Relaxed surfaces of BaLu2S4 (Pnma)

Miller indices refer to the conventional cell with roughly a = 12.1 Å, b = 4.0 Å, c = 14.4 Å. A slab's termination, or an adsorbate's site, needn't be the most stable one. Unless it was free, the lattice is the bulk crystal's, which may come from another functional.

A (100) slab (4 Ba, 8 Lu and 16 S atoms), relaxed in r2SCAN+rVV10:
28
Lattice="3.9422 0 0 0 14.242 0 0 0 27.6908" pbc="T T F"
Ba 0.986 2.451 8.206
S 2.957 4.716 8.413
S 2.957 0.273 9.245
S 0.986 8.199 9.695
Lu 0.986 5.664 10.013
Lu 0.986 12.844 10.113
S 2.957 11.242 10.56
S 0.986 3.041 11.177
Lu 2.957 8.645 11.345
S 2.957 6.032 11.817
Lu 2.957 1.47 11.94
S 0.986 13.924 12.389
S 0.986 9.348 13.241
Ba 2.957 11.848 13.784
Ba 0.986 4.727 13.907
S 2.957 2.227 14.45
S 2.957 6.803 15.302
Lu 0.986 8.591 15.751
S 0.986 13.153 15.873
Lu 0.986 1.524 16.346
S 2.957 10.161 16.514
S 0.986 4.121 17.131
Lu 2.957 5.723 17.577
Lu 2.957 12.785 17.678
S 2.957 1.078 17.996
S 0.986 7.394 18.446
S 0.986 11.837 19.278
Ba 2.957 9.572 19.484

A (001) slab (4 Ba, 8 Lu and 16 S atoms), relaxed in r2SCAN+rVV10:
28
Lattice="3.9422 0 0 0 12.1029 0 0 0 29.1001" pbc="T T F"
S 2.957 12.056 8.035
S 0.986 8.574 8.794
Ba 2.957 2.76 8.995
Lu 0.986 11.165 9.463
S 0.986 5.149 9.635
Lu 2.957 7.118 9.557
S 0.986 1.458 10.845
S 2.957 10.58 11.374
S 2.957 6.984 12.095
Lu 0.986 5.174 12.41
Lu 2.957 0.816 12.543
S 2.957 3.511 13.162
Ba 0.986 9.168 13.312
S 0.986 0.205 14.208
S 0.986 6.257 14.892
Ba 0.986 3.117 15.788
S 2.957 9.562 15.938
Lu 2.957 6.867 16.557
Lu 0.986 11.225 16.69
S 2.957 0.933 17.005
S 2.957 4.529 17.726
S 0.986 7.509 18.255
Lu 2.957 1.067 19.543
S 0.986 11.2 19.465
Lu 0.986 5.113 19.637
Ba 2.957 8.812 20.105
S 0.986 2.523 20.306
S 2.957 6.005 21.065

A (101) slab (8 Ba, 16 Lu and 32 S atoms), relaxed in r2SCAN+rVV10 with the first 32 atoms held:
56
Lattice="3.9422 0 0 0 18.6899 0 0 0 35.2107" pbc="T T F"
S 0.986 3.258 12.338
Lu 0.986 0.667 13.135
S 0.986 9.527 13.272
Ba 2.957 14.89 13.85
S 2.957 6.016 14.28
Lu 2.957 11.027 14.329
S 0.986 17.221 14.675
S 2.957 1.469 14.786
Lu 0.986 7.663 15.132
S 0.986 12.674 15.181
Ba 0.986 3.8 15.611
S 2.957 9.162 16.189
Lu 2.957 18.023 16.326
S 2.957 15.432 17.123
S 0.986 6.459 17.56
Lu 0.986 13.736 17.685
S 2.957 3.215 17.999
S 0.986 18.598 18.088
S 2.957 12.052 18.43
Ba 0.986 9.601 18.623
Lu 2.957 5.63 19.143
Lu 0.986 2.208 19.54
Ba 2.957 16.926 20.061
S 0.986 14.476 20.253
S 2.957 7.929 20.595
S 0.986 4.623 20.685
Lu 2.957 12.792 20.998
S 2.957 1.379 21.124
S 0.986 11.095 21.561
Lu 0.986 8.505 22.357
S 0.986 17.365 22.494
Ba 2.957 4.037 23.072
S 2.957 7.656 8.141
S 0.986 17.616 8.427
Lu 0.986 6.102 8.68
S 2.957 14.067 8.841
S 2.957 4.201 9.13
Ba 0.986 1.709 9.456
Lu 2.957 16.591 9.732
Lu 0.986 13.427 10.371
Ba 2.957 9.067 10.892
S 0.986 6.654 11.177
S 2.957 0.182 11.388
S 0.986 15.649 11.537
Lu 2.957 4.901 11.799
S 2.957 12.142 11.82
Lu 2.957 0.236 23.656
S 2.957 13.749 23.719
S 2.957 9.535 23.786
S 0.986 6.494 24.185
S 0.986 1.874 24.287
Lu 0.986 15.68 24.312
Ba 0.986 11.549 24.838
S 2.957 16.906 25.451
Lu 2.957 7.836 25.655
S 0.986 9.027 26.801

A (111) slab (12 Ba, 24 Lu and 48 S atoms), relaxed in r2SCAN+rVV10:
84
Lattice="12.7287 0 0 1.2209 14.727 0 0 0 26.7428" pbc="T T F"
S 3.868 12.623 7.909
S 7.251 1.323 8.242
S 8.037 8.265 8.262
S 1.39 9.488 8.492
S 1.197 2.437 8.637
Lu 2.483 14.634 8.66
Ba 5.782 6.367 8.972
Lu 9.233 0.096 9.093
S 11.557 6.772 9.1
Ba 6.344 14.042 9.153
S 12.917 13.928 9.426
S 8.319 4.702 9.502
Lu 8.141 10.381 9.52
Lu 3.426 10.572 9.546
S 9.306 12.716 9.822
Ba 11.434 3.848 9.962
S 4.596 3.669 10.132
Lu 1.075 7.462 10.102
Ba 12.119 10.978 10.25
Lu 9.311 6.998 10.285
Lu 7.016 2.717 10.544
S 5.964 10.954 10.59
S 2.476 0.025 10.875
S 3.568 8.171 10.893
Lu 2.304 2.685 11.007
S 9.29 1.346 11.224
S 9.463 9.467 11.406
S 1.27 5.151 11.486
S 2.294 11.56 11.61
S 6.935 7.163 11.818
S 5.902 0.476 11.915
Lu 1.271 14.017 12.046
S 12.842 8.595 12.205
S 12.724 1.89 12.352
Ba 4.311 5.59 12.604
S 10.314 5.703 12.554
Lu 9.377 13.927 12.554
Lu 7.078 9.586 12.85
Ba 5.08 12.91 12.927
S 11.82 12.937 13.023
S 7.071 3.731 13.094
Lu 2.478 9.394 13.154
Lu 12.693 6.287 13.589
S 8.1 11.95 13.649
S 3.351 2.744 13.72
Ba 10.091 2.771 13.816
Lu 8.092 6.095 13.892
Ba 10.859 10.091 14.139
Lu 5.793 1.754 14.188
S 4.857 9.978 14.189
S 2.447 13.791 14.391
S 2.329 7.086 14.537
Lu 1.171 1.664 14.697
S 8.047 0.478 14.827
S 8.236 8.518 14.924
S 12.877 4.121 15.133
S 5.708 6.214 15.337
S 1.172 10.53 15.257
S 5.881 14.335 15.519
Lu 12.867 12.996 15.736
S 11.602 7.51 15.85
S 11.474 0.929 15.868
S 9.206 4.727 16.153
Lu 8.155 12.964 16.198
Ba 3.052 4.703 16.493
Lu 5.86 8.683 16.458
Lu 1.367 8.219 16.641
S 10.574 12.012 16.611
Ba 3.736 11.833 16.781
S 5.864 2.965 16.92
Lu 11.744 5.109 17.196
Lu 7.03 5.3 17.223
S 6.852 10.979 17.241
S 2.253 1.753 17.317
Lu 4.717 0.858 17.65
Ba 8.827 1.639 17.59
S 3.613 8.909 17.643
Ba 9.389 9.314 17.771
Lu 12.688 1.047 18.083
S 1.245 13.244 18.106
S 1.052 6.193 18.251
S 7.134 7.416 18.481
S 7.92 14.358 18.501
S 11.303 3.058 18.833

A (100) slab (8 Ba, 16 Lu and 32 S atoms), relaxed in r2SCAN+rVV10:
56
Lattice="7.8844 0 0 0 14.242 0 0 0 28.1149" pbc="T T F"
Ba 6.9 7.96 7.793
Ba 1.01 2.523 8.395
S 6.97 5.123 8.518
S 2.872 4.941 8.585
S 2.91 0.323 9.519
S 6.938 0.33 9.521
S 4.945 8.155 9.908
S 0.971 8.275 9.919
Lu 4.869 5.446 10.187
Lu 1.045 5.668 10.303
Lu 0.979 12.916 10.345
Lu 4.927 12.976 10.281
S 6.866 11.221 10.674
S 2.983 11.262 10.74
S 0.974 3.126 11.383
S 4.929 3.102 11.444
Lu 2.98 8.735 11.634
Lu 6.884 8.683 11.731
Lu 2.966 1.507 12.041
Lu 6.883 1.502 12.038
S 6.888 6.075 12.047
S 2.985 6.13 12.053
S 0.98 13.982 12.629
S 4.926 13.978 12.598
S 1.003 9.377 13.459
S 4.912 9.377 13.462
Ba 2.957 11.925 13.976
Ba 6.89 11.911 13.977
Ba 0.985 4.804 14.139
Ba 4.936 4.79 14.137
S 2.939 2.256 14.656
S 6.914 2.256 14.653
S 2.962 6.861 15.485
S 6.901 6.857 15.517
Lu 0.977 8.628 16.074
Lu 4.943 8.623 16.077
S 4.938 13.196 16.068
S 0.957 13.251 16.062
Lu 4.942 1.562 16.384
Lu 0.963 1.614 16.481
S 2.968 10.247 16.732
S 6.897 10.223 16.671
S 0.959 4.141 17.374
S 4.961 4.1 17.441
Lu 2.964 5.795 17.77
Lu 6.899 5.855 17.833
Lu 2.897 12.789 17.812
Lu 6.958 12.567 17.928
S 6.882 1.034 18.207
S 2.971 1.154 18.195
S 1.032 7.444 18.596
S 4.889 7.451 18.594
S 1.07 12.062 19.53
S 4.857 12.244 19.597
Ba 2.933 9.644 19.72
Ba 4.926 0.839 20.322
